Relaxed crystal structures

Bi2Co2O5 (I4/mmm), relaxed in r2SCAN+U+rVV10:
{"group": "I4/mmm", "cell": {"a": 4.345, "c": 13.502}, "sites": [["Bi", "4e", 0, 0, 0.1842], ["Co", "4c", 0, 0.5, 0], ["O", "2a", 0, 0, 0], ["O", "8g", 0, 0.5, 0.1377]]}

Bi2Co2O5 (Pba2), relaxed in r2SCAN+U+rVV10:
{"group": "Pba2", "cell": {"a": 4.999, "b": 10.73, "c": 4.481}, "sites": [["Bi", "4c", 0.2336, 0.3817, 0], ["Co", "4c", 0.1942, 0.1504, 0.4782], ["O", "2a", 0, 0, 0.3425], ["O", "4c", 0.0822, 0.3267, 0.4276], ["O", "4c", 0.1528, 0.1765, 0.9333]]}

Bi2Co2O5 (Pc), relaxed in r2SCAN+U+rVV10:
{"group": "Pc", "cell": {"a": 8.395, "b": 5.851, "c": 5.338, "beta": 90.75}, "sites": [["Bi", "2a", 0, 0.1859, 0], ["Bi", "2a", 0.302, 0.2832, 0.5144], ["Co", "2a", 0.5604, 0.1799, 0.0002], ["Co", "2a", 0.72, 0.3267, 0.4898], ["O", "2a", 0.1736, 0.0143, 0.2891], ["O", "2a", 0.3917, 0.3534, 0.1502], ["O", "2a", 0.5331, 0.1456, 0.6189], ["O", "2a", 0.7412, 0.3578, 0.1206], ["O", "2a", 0.8895, 0.1215, 0.6222]]}

Bi2Co2O5 (Pc), relaxed in r2SCAN+U+rVV10:
{"group": "Pc", "cell": {"a": 7.662, "b": 6.011, "c": 5.554, "beta": 94.68}, "sites": [["Co", "2a", 0, 0.126, 0.25], ["Co", "2a", -0.0494, 0.6172, 0.2083], ["O", "2a", 0.119, 0.1277, 0.5971], ["O", "2a", 0.1842, 0.4091, 0.2155], ["O", "2a", 0.8581, 0.1337, 0.9127], ["O", "2a", 0.8232, 0.3697, 0.3535], ["Bi", "2a", 0.3388, 0.3008, 0.5333], ["Bi", "2a", 0.6263, 0.2378, 0.0563], ["O", "2a", 0.5012, 0.0393, 0.3169]]}

Bi2Co2O5 (Pnc2), relaxed in r2SCAN+U+rVV10:
{"group": "Pnc2", "cell": {"a": 4.804, "b": 11.024, "c": 4.548}, "sites": [["Bi", "4c", 0.2851, 0.1193, 0], ["Co", "4c", 0.192, 0.6502, 0.0309], ["O", "2a", 0, 0, 0.6715], ["O", "4c", 0.1307, 0.6723, 0.5959], ["O", "4c", 0.3836, 0.1813, 0.5562]]}

Bi2Co2O5 (Iba2), relaxed in r2SCAN+U+rVV10:
{"group": "Iba2", "cell": {"a": 18.611, "b": 5.4, "c": 5.292}, "sites": [["Bi", "8c", 0.0827, 0.2046, 0], ["Co", "8c", 0.2117, 0.3152, 0.484], ["O", "4a", 0, 0, 0.7839], ["O", "8c", 0.1265, 0.1391, 0.6164], ["O", "8c", 0.2017, 0.3428, 0.1105]]}

Bi2Co2O5 (Pca21), relaxed in r2SCAN+U+rVV10:
{"group": "Pca2_1", "cell": {"a": 5.381, "b": 37.818, "c": 5.333}, "sites": [["Co", "4a", 0.0818, 0.0221, 0.4824], ["O", "4a", 0.0773, 0.0213, 0.1102], ["Co", "4a", 0.5815, 0.0644, 0.4813], ["O", "4a", 0.5777, 0.0655, 0.1091], ["Co", "4a", 0.0762, 0.1095, 0.484], ["O", "4a", 0.0823, 0.1073, 0.1113], ["Co", "4a", 0.5718, 0.1498, 0.4781], ["O", "4a", 0.5857, 0.1529, 0.1058], ["O", "4a", 0.3923, 0.1911, 0.6139], ["Bi", "4a", 0.4529, 0.2121, -0.0027], ["O", "4a", 0.242, 0.2526, 0.7867], ["Bi", "4a", 0.0452, 0.2939, -0.0074], ["O", "4a", 0.1239, 0.3165, 0.6243], ["O", "4a", 0.6233, 0.3549, 0.4752], ["Bi", "4a", 0.5455, 0.3775, 0.1068], ["O", "4a", 0.7613, 0.419, 0.8127], ["Bi", "4a", 0.9559, 0.4594, 0.1066], ["O", "4a", 0.8707, 0.4831, 0.4708]]}

Bi2Co2O5 (Ima2), relaxed in r2SCAN+U+rVV10:
{"group": "Ima2", "cell": {"a": 17.144, "b": 5.447, "c": 5.405}, "sites": [["Bi", "8c", 0.118, 0.0472, 0], ["Co", "4a", 0, 0, 0.4648], ["Co", "4b", 0.25, 0.5745, 0.0299], ["O", "4b", 0.25, 0.5843, 0.3969], ["O", "8c", 0.0268, 0.247, 0.7129], ["O", "8c", 0.1567, 0.0903, 0.4014]]}

Bi2Co2O5 (Pccn), relaxed in r2SCAN+U+rVV10:
{"group": "Pccn", "cell": {"a": 18.545, "b": 5.429, "c": 5.411}, "sites": [["Bi", "8e", 0.3326, 0.4533, 0.7224], ["Co", "8e", 0.4586, 0.5649, 0.2038], ["O", "4c", 0.25, 0.25, 0.5083], ["O", "8e", 0.3787, 0.3797, 0.353], ["O", "8e", 0.4488, 0.6025, 0.8335]]}

Bi2Co2O5 (I-4), relaxed in r2SCAN+U+rVV10:
{"group": "I-4", "cell": {"a": 10.056, "c": 5.418}, "sites": [["Co", "8g", 0.1619, 0.1722, 0.0415], ["O", "8g", 0.2206, 1.0176, 0.8648], ["O", "8g", 0.2639, 0.1705, 0.3662], ["Bi", "8g", 0.3145, 0.978, 0.4982], ["O", "2c", 0, 0.5, 0.25], ["O", "2d", 0, 0.5, 0.75]]}

Bi2Co2O5 (Pca21), relaxed in r2SCAN+U+rVV10:
{"group": "Pca2_1", "cell": {"a": 5.384, "b": 37.043, "c": 5.361}, "sites": [["Bi", "4a", 0.0423, 0.2033, 0.0003], ["Bi", "4a", 0.0426, 0.9592, 0.3987], ["Bi", "4a", 0.0427, 0.8784, 0], ["Bi", "4a", 0.0475, 0.2845, 0.4044], ["Co", "4a", 0.0716, 0.6523, 0.3865], ["Co", "4a", 0.0766, 0.3885, 0.3933], ["Co", "4a", 0.0817, 0.5655, 0.3907], ["Co", "4a", 0.082, 0.4775, 0.3919], ["O", "4a", 0.0779, 0.4784, 0.021], ["O", "4a", 0.0783, 0.5667, 0.0198], ["O", "4a", 0.0828, 0.391, 0.0223], ["O", "4a", 0.0869, 0.6557, 0.0162], ["O", "4a", 0.1101, 0.3059, 0.0205], ["O", "4a", 0.1361, 0.1784, 0.3618], ["O", "4a", 0.1361, 0.8535, 0.362], ["O", "4a", 0.1362, 0.9841, 0.0368], ["O", "4a", 0.2072, 0.9188, 0.6993], ["O", "4a", 0.2112, 0.2437, 0.7003]]}
